Relaxed structures from a DFT study of these cases:
- W on Ga's site near the interface of amorphous Al2O3 on amorphous InGa3Zn2O8
- W on Ga's site with added H near the interface of amorphous Al2O3 on amorphous InGa3Zn2O8

They can include metastable forms and reference structures, such as a clean host or a free molecule. Learned potentials proposed many of the starting structures, and made any amorphous part.

A periodic cell (Al52Ga29In10O158WZn20, charge +1), relaxed in HSE06:
270
Lattice="11 0 0 0 11 0 0 0 25.3497" pbc="T T T"
Ga 8.383 3.938 0.204
O 7.875 9.381 0.202
O 0.287 9.917 0.267
In 2.539 3.906 0.404
O 5.602 7.205 0.644
Zn 7.564 0.324 0.689
Zn 3.607 0.69 0.669
Ga 5.551 5.244 0.93
Ga 3.464 7.345 0.949
Ga 9.593 9.099 0.907
O 3.697 5.476 1.104
O 8.976 5.494 1.109
O 5.804 3.2 1.182
In 0.003 6.202 1.222
O 1.536 7.733 1.161
O 9.027 2.856 1.557
O 2.984 2.305 1.658
Zn 10.969 2.88 1.658
O 3.299 10.12 1.722
O 0.369 0.993 1.75
Zn 1.448 9.728 1.876
O 9.007 10.558 2.113
O 6.305 0.369 2.182
O 0.779 4.489 2.322
O 9.901 7.811 2.303
Ga 6.082 2.117 2.6
Zn 8.326 6.419 2.729
O 3.96 7.807 2.721
O 6.011 5.527 2.754
O 7.278 8.014 3.026
Ga 10.296 0.39 3.15
Zn 8.747 3.682 3.233
Ga 5.65 7.307 3.29
Ga 2.852 2.003 3.437
Ga 3.874 9.872 3.423
In 7.319 10.017 3.444
O 0.406 9.854 3.595
O 4.672 2.547 3.829
O 7.336 2.494 3.886
Zn 4.812 4.581 3.89
O 0.948 6.721 3.875
Ga 10.733 8.098 3.931
O 2.911 0.346 4.142
Ga 1.281 4.81 4.064
Zn 2.807 7.118 4.206
O 10.03 1.87 4.281
O 8.733 5.25 4.261
O 5.45 9.678 4.325
O 1.802 2.962 4.551
O 3.134 5.219 4.678
O 8.702 10.681 4.884
O 2.989 8.874 4.967
O 5.229 7.16 5.122
Zn 1.649 10.293 5.119
Ga 8.31 1.526 5.171
Ga 5.457 2.41 5.542
O 5.893 4.215 5.617
O 10.075 8.059 5.612
O 0.549 4.702 5.808
O 6.6 1.031 5.881
Zn 10.669 2.945 5.877
Ga 4.645 8.772 5.886
In 7.811 4.932 6.128
Zn 4.801 5.834 6.405
O 8.707 2.856 6.491
In 2.483 3.841 6.476
Zn 10.751 6.359 6.51
O 4.049 2.395 6.742
In 9.171 9.594 6.674
O 0.727 10.254 6.767
O 4.576 10.315 6.947
O 7.155 9.167 7.207
Ga 6.34 10.805 7.266
O 1.004 2.511 7.409
O 9.155 5.787 7.353
O 1.259 7.074 7.527
O 6.32 5.925 7.638
Zn 1.557 0.668 7.717
O 4.239 7.901 7.698
O 3.654 5.046 7.78
O 9.009 0.312 7.936
Ga 0.851 8.768 7.917
Ga 4.517 1.809 8.437
O 6.204 1.149 8.51
In 8.072 2.19 8.549
Zn 2.834 6.677 8.569
O 10.093 8.919 8.555
Ga 3.872 9.636 8.578
In 6.29 7.768 8.652
O 3.207 0.606 8.806
Ga 5.506 4.722 8.915
Zn 8.958 5.172 9.122
O 2.114 9.307 9.121
Ga 0.431 2.739 9.177
O 7.22 4.006 9.178
O 9.772 3.349 9.47
O 0.423 0.867 9.608
O 4.53 3.198 9.64
O 5.389 9.441 9.614
Ga 9.729 10.944 9.64
O 1.661 3.918 9.905
O 7.847 7.25 9.958
Ga 9.537 7.946 10.074
O 5.278 6.06 10.193
O 10.298 6.302 10.229
Zn 2.1 0.026 10.344
O 8.498 1.122 10.409
O 2.47 6.826 10.731
Ga 3.152 3.275 10.831
O 9.951 9.566 10.977
In 0.802 5.357 11.175
Zn 7.173 5.881 11.226
O 2.47 1.711 11.543
O 3.196 9.877 11.48
Zn 5.546 9.893 11.469
In 9.114 2.65 11.586
Ga 4.199 6.297 11.703
Ga 2.334 8.353 11.908
O 10.959 3.42 12.139
O 8.133 4.459 12.097
O 3.516 4.569 12.096
O 5.275 0.788 12.333
O 5.964 6.8 12.547
O 10.355 0.819 12.711
Ga 1.004 1.654 12.731
Zn 3.521 0.311 12.813
O 8.27 8.288 12.773
Ga 10.39 9.893 12.75
O 0.727 8.462 12.925
O 3.518 7.483 13.042
O 0.615 5.668 13.213
W 6.653 8.362 13.353
Ga 6.229 1.789 13.48
O 1.776 0.065 13.575
O 8.097 2.045 13.611
O 6.037 3.615 13.671
Zn 4.18 4.133 13.824
Al 7.814 4.157 13.809
Al 0.145 4.097 13.895
O 1.381 2.812 14.042
Al 0.687 7.124 14.156
O 6.635 10.026 14.152
O 9.677 10.108 14.433
O 9.492 4.087 14.582
Ga 9.366 0.988 14.679
O 7.463 5.662 14.788
Al 3.69 7.534 14.886
O 4.191 5.739 15.034
O 10.271 7.321 15.149
O 5.746 7.691 15.07
O 3.358 9.353 15.126
O 2.03 6.824 15.216
Al 1.974 10.499 15.225
O 5.55 1.44 15.251
O 3.298 3.471 15.541
Al 6.451 10.966 15.626
Al 5.856 5.859 15.655
Al 8.769 6.515 15.714
O 10.531 1.973 15.835
Al 1.493 2.55 15.818
O 0.798 4.339 15.793
Al 2.503 5.169 15.838
Al 9.944 9.006 15.818
O 8.096 0.41 16.053
O 2.302 0.998 16.065
O 8.32 8.24 16.139
O 0.628 9.663 16.075
Al 4.79 2.77 16.252
Al 9.829 3.621 16.383
O 5.834 4.194 16.508
O 5.71 9.79 16.646
Al 6.661 8.267 16.804
Al 4.043 9.354 16.803
O 9.027 5.238 16.924
O 8.143 2.926 16.978
O 4.001 7.627 16.955
O 6.713 6.441 17.183
Al 7.365 4.476 17.372
Al 8.039 1.294 17.598
O 2.59 5.32 17.581
O 2.861 10.222 17.633
O 4.341 1.991 17.719
O 1.596 2.629 17.762
Al 1.118 9.647 17.83
Al 2.719 1.054 17.943
Al 2.876 6.976 18.147
O 10.397 3.533 18.19
O 6.589 0.65 18.348
O 1.451 7.978 18.252
O 10.294 9.167 18.257
Al 1.26 4.378 18.39
O 9.463 0.916 18.541
O 6.944 8.554 18.532
O 0.962 0.282 18.597
Al 0.011 1.878 18.575
O 0.199 5.776 18.627
Al 9.549 5.101 18.987
Al 7.333 6.854 18.982
Al 10.813 7.486 19.018
O 7.585 4.825 19.088
O 9.072 6.886 19.122
Al 5.197 1.554 19.241
Al 9.571 10.345 19.396
Al 6.44 10.014 19.542
O 4.721 9.376 19.559
O 3.436 0.943 19.691
O 3.55 6.797 19.743
O 6.058 2.91 20.142
O 1.989 4.284 20.081
O 6.036 6.455 20.122
O 8.079 10.23 20.244
O 0.579 1.966 20.268
Al 1.088 0.213 20.499
Al 6.217 4.703 20.543
O 5.758 0.466 20.639
Al 4.96 7.861 20.564
O 2.148 9.761 20.589
O 9.882 4.712 20.693
O 0.256 7.513 20.728
Al 3.83 10.462 20.677
Al 3.046 5.527 20.836
O 10.538 10.41 20.822
Al 1.431 3.071 21.269
O 4.46 4.605 21.385
O 6.356 8.775 21.355
Al 6.673 1.803 21.489
Al 1.797 8.186 21.544
Al 0.148 5.835 21.569
O 3.693 8.256 21.839
O 1.913 6.297 21.932
Al 7.736 9.651 21.883
O 8.345 2.374 21.951
O 7.274 4.893 22.028
Al 8.948 4.221 22.139
O 1.114 0.46 22.289
O 2.794 2.474 22.268
O 0.55 4.04 22.403
O 3.992 10.943 22.48
Al 10.729 10.231 22.615
Al 4.241 3.403 22.664
O 9.194 9.088 22.715
O 7.203 0.161 22.826
O 5.718 2.456 22.844
O 9.871 6.033 22.793
O 0.913 8.874 23.043
Al 2.586 0.851 23.058
O 5.103 6.443 23.332
Al 6.66 5.794 23.429
Al 4.294 7.947 23.445
Al 8.565 1.445 23.467
Al 9.343 7.499 23.536
Al 5.471 10.851 23.49
O 10.038 0.515 23.881
O 9.34 3.724 23.914
O 7.659 7.153 23.984
O 5.511 9.164 24.042
Al 0.102 3.983 24.066
O 4.133 3.508 24.418
O 2.979 8.053 24.608
O 2.166 0.563 24.703
Al 5.774 2.597 24.765
O 6.715 4.623 24.815
Al 1.143 8.421 24.777
O 5.182 0.87 24.892
O 7.585 1.937 24.863
O 0.983 5.167 25.003
O 10.356 7.729 24.974
Al 6.663 8.223 25.024
O 0.594 2.611 25.063
Al 0.46 0.772 25.231

A periodic cell (Al52Ga29In10O158WZn20, net moment 1 μB), relaxed in HSE06:
270
Lattice="11 0 0 0 11 0 0 0 25.3497" pbc="T T T"
Ga 8.384 3.953 0.203
O 7.88 9.387 0.183
O 0.287 9.918 0.256
In 2.531 3.91 0.417
O 5.591 7.206 0.612
Zn 7.585 0.335 0.698
Zn 3.607 0.687 0.673
Ga 5.547 5.248 0.929
Ga 3.467 7.354 0.945
Ga 9.593 9.101 0.902
O 3.694 5.483 1.092
O 8.983 5.507 1.093
O 5.801 3.206 1.176
In 0.015 6.205 1.234
O 1.539 7.74 1.151
O 9.027 2.864 1.545
O 2.986 2.299 1.655
Zn 10.966 2.868 1.668
O 3.299 10.104 1.705
O 0.364 0.981 1.752
Zn 1.442 9.744 1.877
O 9.007 10.564 2.095
O 6.304 0.372 2.172
O 0.805 4.474 2.3
O 9.899 7.817 2.292
Ga 6.08 2.12 2.597
O 6.01 5.538 2.745
Zn 8.323 6.42 2.721
O 3.965 7.804 2.715
O 7.274 8.024 2.99
Ga 10.283 0.385 3.167
Zn 8.772 3.668 3.244
Ga 5.654 7.315 3.305
Ga 2.857 2.001 3.438
Ga 3.872 9.859 3.412
In 7.318 10.023 3.445
O 0.406 9.852 3.592
O 4.673 2.546 3.824
O 0.943 6.714 3.823
O 7.339 2.5 3.871
Zn 4.818 4.585 3.893
Ga 10.732 8.094 3.925
O 2.909 0.335 4.123
Ga 1.288 4.801 4.053
O 8.734 5.257 4.245
Zn 2.797 7.114 4.196
O 10.024 1.905 4.253
O 5.45 9.659 4.31
O 1.803 2.96 4.544
O 3.132 5.224 4.66
O 8.736 10.698 4.851
O 2.99 8.866 4.959
O 5.244 7.155 5.127
Zn 1.653 10.29 5.125
Ga 8.308 1.536 5.164
Ga 5.454 2.408 5.546
O 5.893 4.213 5.607
O 10.07 8.052 5.602
O 6.598 1.015 5.848
O 0.546 4.711 5.79
Zn 10.663 2.953 5.883
Ga 4.645 8.765 5.889
In 7.816 4.941 6.12
Zn 4.81 5.826 6.411
O 8.698 2.865 6.483
In 2.478 3.845 6.484
Zn 10.755 6.362 6.515
O 4.042 2.388 6.738
In 9.189 9.605 6.668
O 0.726 10.247 6.769
O 4.579 10.316 6.937
O 7.165 9.169 7.182
Ga 6.347 10.806 7.255
O 0.993 2.513 7.4
O 9.162 5.788 7.354
O 1.264 7.076 7.527
O 6.333 5.919 7.638
Zn 1.555 0.672 7.714
O 4.246 7.903 7.692
O 3.664 5.044 7.787
O 9.008 0.321 7.929
Ga 0.854 8.768 7.935
Ga 4.513 1.81 8.436
O 6.207 1.157 8.488
In 8.071 2.201 8.549
Zn 2.842 6.677 8.569
In 6.307 7.774 8.639
O 10.093 8.928 8.566
Ga 3.878 9.639 8.574
O 3.209 0.598 8.808
Ga 5.512 4.72 8.922
Zn 8.962 5.183 9.126
O 2.124 9.297 9.136
Ga 0.433 2.738 9.175
O 7.229 4.016 9.221
O 9.774 3.356 9.473
O 0.423 0.867 9.616
O 4.538 3.191 9.649
O 5.4 9.447 9.606
Ga 9.727 10.945 9.637
O 1.666 3.916 9.905
O 7.846 7.258 9.965
Ga 9.537 7.954 10.088
O 5.284 6.058 10.201
O 10.294 6.307 10.244
Zn 2.099 0.017 10.345
O 8.495 1.124 10.412
O 2.485 6.835 10.737
Ga 3.153 3.272 10.831
O 9.955 9.575 10.992
In 0.816 5.369 11.168
Zn 7.168 5.869 11.212
O 3.218 9.881 11.491
Zn 5.533 9.885 11.466
O 2.468 1.71 11.554
In 9.103 2.675 11.564
Ga 4.197 6.295 11.703
Ga 2.342 8.36 11.91
O 10.956 3.412 12.146
O 8.129 4.466 12.118
O 3.511 4.569 12.102
O 5.277 0.79 12.341
O 5.963 6.788 12.562
Ga 0.99 1.667 12.725
Zn 3.512 0.33 12.81
O 10.338 0.831 12.755
O 8.263 8.277 12.772
Ga 10.408 9.902 12.755
O 0.741 8.466 12.943
O 3.519 7.483 13.055
O 0.625 5.663 13.22
W 6.649 8.352 13.35
Ga 6.224 1.795 13.483
O 1.763 0.067 13.577
O 8.087 2.068 13.635
O 6.025 3.618 13.692
Zn 4.167 4.13 13.825
Al 7.813 4.139 13.822
Al 0.142 4.096 13.891
O 1.376 2.811 14.052
Al 0.696 7.119 14.157
O 6.629 10.016 14.155
O 9.669 10.099 14.433
O 9.498 4.099 14.597
Ga 9.374 0.99 14.665
O 7.46 5.644 14.808
Al 3.689 7.529 14.891
O 4.185 5.732 15.048
O 10.274 7.31 15.145
O 5.745 7.683 15.085
O 3.349 9.349 15.137
O 2.028 6.821 15.232
Al 1.964 10.493 15.221
O 5.546 1.435 15.258
O 3.294 3.464 15.551
Al 6.452 10.962 15.621
Al 5.852 5.851 15.661
Al 8.775 6.501 15.711
O 10.53 1.97 15.849
Al 1.488 2.545 15.824
O 0.798 4.334 15.816
Al 2.502 5.164 15.847
Al 9.941 8.994 15.8
O 8.096 0.408 16.05
O 2.293 0.989 16.072
O 8.323 8.225 16.145
O 0.62 9.657 16.082
Al 4.788 2.764 16.254
Al 9.835 3.621 16.388
O 5.828 4.188 16.524
O 5.708 9.79 16.649
Al 6.656 8.26 16.796
Al 4.041 9.355 16.808
O 9.031 5.239 16.939
O 8.145 2.927 16.982
O 4.003 7.628 16.966
O 6.708 6.433 17.194
Al 7.364 4.476 17.375
Al 8.04 1.292 17.591
O 2.592 5.317 17.591
O 2.86 10.217 17.645
O 4.338 1.983 17.721
O 1.596 2.624 17.77
Al 1.114 9.643 17.836
Al 2.715 1.049 17.946
O 10.398 3.533 18.198
Al 2.876 6.975 18.151
O 6.591 0.649 18.349
O 1.45 7.974 18.257
O 10.299 9.164 18.283
Al 1.254 4.377 18.388
O 9.46 0.916 18.544
O 6.942 8.553 18.527
O 0.958 0.28 18.601
Al 0.01 1.876 18.575
O 0.196 5.777 18.63
Al 9.546 5.101 18.987
Al 7.331 6.854 18.98
Al 10.811 7.485 19.024
O 7.585 4.819 19.093
O 9.069 6.885 19.132
Al 5.196 1.551 19.242
Al 9.57 10.348 19.402
Al 6.44 10.014 19.536
O 4.722 9.373 19.561
O 3.432 0.94 19.696
O 3.549 6.798 19.749
O 6.057 2.906 20.142
O 1.983 4.285 20.083
O 6.034 6.453 20.12
O 8.075 10.229 20.244
O 0.576 1.966 20.27
Al 1.086 0.215 20.501
Al 6.217 4.7 20.54
O 5.756 0.463 20.638
Al 4.961 7.859 20.567
O 2.141 9.759 20.587
O 9.884 4.709 20.694
O 0.255 7.51 20.734
Al 3.826 10.455 20.679
Al 3.044 5.525 20.836
O 10.533 10.42 20.83
Al 1.427 3.071 21.27
O 4.457 4.598 21.378
O 6.357 8.77 21.355
Al 6.671 1.798 21.49
Al 1.795 8.186 21.546
Al 0.149 5.832 21.573
O 3.691 8.268 21.837
O 8.343 2.376 21.947
O 1.915 6.297 21.935
Al 7.733 9.652 21.884
O 7.273 4.893 22.025
Al 8.946 4.223 22.137
O 1.117 0.462 22.289
O 2.792 2.475 22.267
O 0.55 4.042 22.405
O 3.99 10.945 22.478
Al 10.728 10.236 22.62
Al 4.238 3.405 22.665
O 9.192 9.089 22.713
O 7.199 0.166 22.818
O 5.716 2.458 22.84
O 9.865 6.032 22.79
O 0.912 8.878 23.039
Al 2.587 0.855 23.061
O 5.102 6.447 23.295
Al 6.656 5.799 23.424
Al 4.297 7.95 23.441
Al 8.566 1.456 23.468
Al 9.341 7.5 23.536
Al 5.469 10.856 23.489
O 10.036 0.52 23.877
O 9.338 3.718 23.908
O 7.655 7.157 23.976
O 5.512 9.169 24.034
Al 0.101 3.981 24.07
O 4.128 3.514 24.417
O 2.98 8.055 24.597
O 2.165 0.565 24.703
Al 5.769 2.599 24.766
O 6.714 4.63 24.808
Al 1.143 8.422 24.775
O 5.171 0.876 24.884
O 7.578 1.937 24.858
O 0.98 5.171 24.997
O 10.359 7.73 24.966
Al 6.666 8.231 25.02
O 0.59 2.608 25.063
Al 0.46 0.772 25.235

A periodic cell (Al52Ga30In10O158Zn20), relaxed in r2SCAN:
270
Lattice="11 0 0 0 11 0 0 0 25.3497" pbc="T T T"
O 7.892 9.362 0.203
Ga 8.357 3.924 0.288
O 0.318 9.907 0.285
In 2.55 3.874 0.421
O 5.602 7.173 0.637
Zn 7.593 0.31 0.659
Zn 3.657 0.645 0.698
Ga 9.609 9.083 0.934
Ga 5.558 5.224 0.952
Ga 3.46 7.327 1.011
O 3.702 5.45 1.135
O 8.979 5.485 1.122
O 5.845 3.184 1.184
O 1.542 7.726 1.209
In 0.027 6.185 1.29
O 9.027 2.824 1.609
O 3.042 2.268 1.668
Zn 10.969 2.856 1.721
O 3.318 10.058 1.708
O 0.394 0.977 1.789
Zn 1.457 9.711 1.927
O 6.292 0.331 2.128
O 9.01 10.553 2.111
O 0.827 4.447 2.329
O 9.883 7.785 2.325
Ga 6.063 2.07 2.602
O 6.018 5.504 2.782
Zn 8.318 6.37 2.776
O 3.961 7.783 2.776
O 7.27 7.984 3.038
Ga 10.291 0.362 3.189
Zn 8.761 3.594 3.335
Ga 5.647 7.276 3.365
Ga 3.862 9.821 3.44
In 7.303 10.002 3.438
Ga 2.851 1.982 3.451
O 0.391 9.817 3.61
O 7.312 2.394 3.913
O 4.676 2.493 3.854
Zn 4.802 4.53 3.892
O 0.95 6.688 3.857
Ga 10.721 8.056 3.965
O 2.866 0.304 4.101
Ga 1.302 4.774 4.093
O 10.008 1.872 4.284
O 8.718 5.202 4.302
Zn 2.797 7.112 4.313
O 5.441 9.72 4.358
O 1.796 2.922 4.573
O 3.138 5.202 4.648
O 8.71 10.656 4.882
O 2.976 8.886 5.019
Ga 8.291 1.478 5.227
O 5.205 7.199 5.177
Zn 1.632 10.328 5.157
Ga 5.473 2.375 5.583
O 5.905 4.192 5.601
O 9.995 7.947 5.61
O 0.525 4.654 5.822
Zn 10.659 2.888 5.929
Ga 4.65 8.838 5.972
O 6.639 1.05 6.083
In 7.793 4.949 6.213
Zn 4.782 5.795 6.361
O 8.717 2.822 6.514
In 2.417 3.772 6.566
Zn 10.74 6.295 6.574
O 4.04 2.384 6.748
In 9.114 9.539 6.673
O 0.532 10.236 6.677
O 4.534 10.425 6.979
O 7.073 9.12 7.161
O 1.342 7.014 7.434
O 0.924 2.391 7.452
O 9.193 5.688 7.479
Ga 6.306 10.765 7.479
O 6.297 5.968 7.613
O 3.631 5.046 7.701
O 4.195 8.03 7.76
Ga 0.851 8.696 7.774
Zn 1.429 0.499 7.854
O 8.826 0.199 8.088
O 10.092 8.751 8.418
Ga 4.456 1.879 8.476
In 7.981 2.16 8.515
Zn 2.905 6.67 8.641
O 6.126 1.168 8.689
In 6.154 7.791 8.725
Ga 3.838 9.779 8.662
O 3.146 0.707 8.897
Ga 5.436 4.8 8.917
O 1.999 9.525 8.899
O 7.116 3.984 9.093
Zn 8.797 5.038 9.231
Ga 0.365 2.685 9.25
O 9.62 3.141 9.504
O 5.519 9.712 9.543
O 4.476 3.293 9.645
O 0.256 0.809 9.697
O 1.611 3.969 9.722
Ga 9.569 10.918 9.796
O 4.806 6.284 9.897
Ga 9.433 7.865 9.864
O 7.705 7.32 10.001
O 10.002 6.203 10.356
Zn 2.023 0.12 10.463
O 8.189 0.91 10.636
O 2.128 6.91 10.566
Ga 3.051 3.335 10.787
O 9.76 9.42 10.935
Zn 6.274 10.863 11.015
In 0.745 5.409 11.073
O 3.054 9.769 11.297
O 2.303 1.816 11.443
In 9.113 2.537 11.656
Zn 7.8 6.202 11.668
Ga 4.346 6.31 11.687
Ga 2.167 8.294 11.81
O 10.924 3.591 11.874
O 3.468 4.649 12.024
O 8.168 4.384 12.146
O 5.212 1.153 12.16
O 6.006 6.568 12.433
O 5.944 9.748 12.737
Ga 9.772 9.039 12.764
Zn 4.077 10.583 12.759
O 10.365 1.159 12.869
Ga 1.195 1.472 12.873
O 3.471 7.48 12.919
O 8.386 7.811 12.923
O 0.594 8.324 12.897
O 0.704 5.628 13.215
Ga 6.547 8.139 13.273
O 2.103 0.004 13.506
Ga 6.146 1.857 13.518
Al 0.069 4.046 13.572
O 8.02 2.091 13.669
Zn 4.138 4.173 13.732
O 5.995 3.678 13.79
Al 7.827 4.083 13.853
O 1.293 2.87 14.044
Al 0.725 7.057 14.169
O 9.63 10.058 14.297
O 9.594 4.092 14.534
Ga 9.448 1.007 14.563
Al 3.738 7.521 14.744
O 7.521 5.605 14.826
O 4.214 5.758 14.987
O 5.807 7.696 15.024
O 3.398 9.307 15.071
O 2.083 6.845 15.228
O 10.331 7.348 15.166
Al 2.04 10.506 15.17
O 5.51 1.484 15.283
O 3.269 3.509 15.497
Al 5.885 5.867 15.595
Al 8.803 6.569 15.676
Al 9.962 9.056 15.747
Al 1.468 2.565 15.826
O 10.562 1.965 15.908
Al 2.543 5.192 15.856
O 8.187 0.446 15.998
O 2.297 1.012 16.034
O 0.64 9.725 16.031
O 0.853 4.336 16.107
O 8.352 8.293 16.109
Al 4.762 2.868 16.227
Al 6.434 0.404 16.302
Al 9.979 3.73 16.331
O 5.827 4.244 16.545
O 5.752 9.848 16.515
Al 6.674 8.294 16.707
Al 4.092 9.346 16.723
O 8.259 3.067 16.786
O 9.135 5.33 16.915
O 4.133 7.65 17.015
O 6.784 6.459 17.135
Al 7.428 4.556 17.279
Al 8.338 1.483 17.46
O 2.705 5.35 17.601
O 2.924 10.229 17.575
O 4.324 2.025 17.679
O 1.638 2.597 17.809
Al 1.152 9.659 17.788
Al 2.742 1.06 17.92
O 6.673 1.058 17.951
O 10.406 3.537 18.219
Al 2.956 7.009 18.155
O 1.51 8 18.237
Al 1.271 4.405 18.253
O 10.345 9.184 18.271
O 6.922 8.56 18.474
O 1.013 0.265 18.613
O 9.52 0.943 18.597
Al 0.082 1.899 18.594
O 0.239 5.809 18.61
Al 9.585 5.126 18.941
Al 7.346 6.85 18.924
O 7.623 4.816 19.031
Al 10.847 7.506 19.005
O 9.086 6.916 19.13
Al 5.278 1.603 19.154
Al 9.593 10.338 19.402
O 4.703 9.267 19.629
O 3.506 0.931 19.657
O 3.532 6.784 19.792
Al 6.441 9.735 19.75
O 1.961 4.269 20.047
O 6.051 6.429 20.085
O 6.115 2.879 20.164
O 8.113 10.129 20.244
O 0.586 1.929 20.305
O 5.91 0.416 20.391
Al 1.088 0.186 20.512
Al 6.261 4.673 20.503
Al 4.912 7.751 20.627
O 2.154 9.735 20.596
Al 3.815 10.446 20.62
O 9.905 4.75 20.666
O 0.271 7.514 20.737
Al 3.025 5.469 20.817
O 10.535 10.406 20.858
Al 1.44 3.067 21.253
O 6.407 8.709 21.348
O 4.475 4.585 21.351
Al 6.743 1.696 21.505
Al 0.155 5.832 21.552
Al 1.812 8.16 21.567
O 8.411 2.377 21.948
O 1.911 6.247 21.947
O 3.684 8.216 21.904
Al 7.783 9.637 21.93
O 7.311 4.888 22.009
Al 8.989 4.233 22.096
O 1.158 0.421 22.308
O 2.81 2.474 22.26
O 0.516 3.986 22.406
O 4.048 10.957 22.409
Al 4.276 3.39 22.642
O 7.101 0.125 22.716
Al 10.758 10.233 22.651
O 5.754 2.442 22.821
O 9.886 5.975 22.832
O 9.226 9.082 22.78
Al 2.634 0.847 23.05
O 0.93 8.849 23.07
O 5.125 6.404 23.297
Al 6.687 5.769 23.419
Al 4.294 7.889 23.497
Al 5.478 10.81 23.485
Al 8.822 1.768 23.575
Al 9.368 7.468 23.57
O 10.109 0.573 23.926
O 9.366 3.605 23.942
O 7.673 7.135 23.989
Al 0.139 3.989 24.088
O 5.513 9.125 24.052
O 4.16 3.498 24.409
O 2.983 8.005 24.649
O 2.222 0.563 24.708
Al 5.793 2.574 24.744
O 6.742 4.606 24.811
Al 1.157 8.395 24.81
O 5.193 0.849 24.875
O 7.607 1.928 24.862
O 0.998 5.191 25.013
O 10.374 7.703 25.007
Al 6.678 8.2 25.044
O 0.64 2.622 25.107
Al 0.522 0.764 25.27
